Relaxed surfaces of EuSnB2O6 (R-3)

Miller indices refer to the conventional cell with roughly a = 4.9 Å, c = 16.8 Å. A slab's termination, or an adsorbate's site, needn't be the most stable one. Unless it was free, the lattice is the bulk crystal's, which may come from another functional.

A (10-11) slab (12 B, 6 Eu, 36 O and 6 Sn atoms, net moment 38 μB), relaxed in r2SCAN:
60
Lattice="6.2963 0 0 -2.4032 9.1045 0 0 0 27.9926" pbc="T T F"
Sn 3.49 4.163 7.778
O -0.721 4.578 8.086
O 1.812 2.017 8.549
O 4.139 2.349 8.672
O 0.313 6.658 8.84
B 2.999 1.657 9.04
B -0.307 5.488 9.03
Eu -0.031 2.635 9.655
O 2.785 4.965 9.716
Eu 1.954 7.606 9.921
O 6.064 0.308 10.012
O 3.184 0.654 10.036
O -0.513 4.967 10.336
B 2.757 4.347 10.924
B -1.914 8.824 10.975
O 2.095 3.137 11.172
O 4.141 7.466 11.165
Sn 3.023 1.432 11.908
O 4.834 2.472 11.885
O 0.671 6.963 11.932
O 1.211 0.412 11.965
Sn -1.145 5.9 11.971
O 3.309 4.957 12.056
O 1.682 8.934 12.786
B 5.411 3.042 12.998
O -0.266 4.278 12.966
B 1.197 7.652 12.988
O 2.485 2.1 13.802
O -1.561 6.786 13.814
Eu 0 0 13.996
Eu 1.947 4.552 13.996
O 5.454 2.319 14.178
O 1.408 7.004 14.19
B 2.696 1.452 15.005
O 4.159 4.827 15.026
B -1.518 6.063 14.995
O 2.212 0.17 15.206
O 0.584 4.148 15.937
Sn 5.038 3.204 16.021
O 2.682 8.693 16.028
O 3.222 2.141 16.061
O -0.941 6.633 16.107
Sn 0.87 7.672 16.084
O -0.248 1.639 16.828
O 1.798 5.968 16.82
B 5.808 0.28 17.018
B 1.137 4.758 17.069
O 4.406 4.137 17.657
O 0.709 8.451 17.956
O -2.171 8.797 17.981
Eu 1.939 1.499 18.072
O 1.108 4.14 18.276
Eu 3.925 6.469 18.337
B 4.2 3.617 18.963
B 0.894 7.448 18.952
O 3.58 2.447 19.152
O -0.246 6.756 19.321
O 2.081 7.087 19.444
O 4.614 4.526 19.906
Sn 0.403 4.941 20.215

A (01-12) slab (6 B, 3 Eu, 18 O and 3 Sn atoms, net moment 20.8 μB), relaxed in r2SCAN:
30
Lattice="4.951 0 0 0 6.2963 0 0 0 29.0282" pbc="T T F"
O 1.184 5.756 9.225
B 4.806 5.691 9.513
O 3.953 0.493 9.623
O 4.162 4.512 9.882
Sn 2.551 5.589 10.687
Eu 4.909 2.394 10.772
O 1.94 3.76 11.514
O 1.077 0.336 11.814
O 3.713 6.174 12.36
B 0.11 6.034 12.598
B 2.463 3.246 12.688
O 3.831 3.148 12.828
O 1.637 2.711 13.645
O 0.533 5.415 13.757
Eu 2.475 0.457 14.514
Sn 0 3.605 14.514
O 4.418 1.795 15.271
O 3.313 4.498 15.383
O 1.12 4.062 16.2
B 2.487 3.964 16.34
B 4.841 1.175 16.43
O 1.238 1.036 16.669
O 3.874 0.578 17.215
O 3.011 3.449 17.514
Sn 2.4 1.621 18.342
Eu 0.042 4.816 18.256
O 0.789 2.698 19.146
O 0.998 0.42 19.406
B 0.145 1.519 19.515
O 3.767 1.454 19.803

A (10-14) slab (8 B, 4 Eu, 24 O and 4 Sn atoms, net moment 28 μB), relaxed in r2SCAN:
40
Lattice="4.951 0 0 0 8.0097 0 0 0 26.5189" pbc="T T F"
O 0.872 4.001 8.165
O 4.464 7.733 8.199
B 0.005 0.811 8.798
Sn 2.476 2.825 8.787
Eu 2.405 6.789 8.767
O 1.396 0.996 8.909
O 3.609 4.636 8.903
B 0.034 4.673 8.991
O 4.173 1.744 9.505
O 0.609 5.537 9.929
O 1.968 3.075 10.824
O 3.24 6.922 11.128
Eu 4.934 1.92 11.737
B 2.45 4.038 11.673
Sn 4.921 5.889 11.798
O 1.068 7.653 11.815
O 3.814 4.146 11.88
B 2.441 7.71 11.925
O 1.597 4.778 12.471
O 3.026 0.638 12.751
O 4.401 6.2 13.767
O 0.878 2.06 14.048
O 3.613 2.692 14.639
B 0.034 7.139 14.594
Sn 2.505 0.95 14.721
O 1.408 7.195 14.703
B 0.025 2.8 14.846
Eu 2.493 4.918 14.782
O 4.186 7.926 15.391
O 0.507 3.764 15.695
O 1.867 1.302 16.59
O 3.254 5.095 17.014
B 2.442 2.165 17.528
O 3.818 2.203 17.616
O 1.08 5.842 17.61
Sn 0 4.014 17.732
B 2.47 6.028 17.721
Eu 0.07 0.05 17.752
O 2.962 7.115 18.32
O 1.603 2.837 18.354
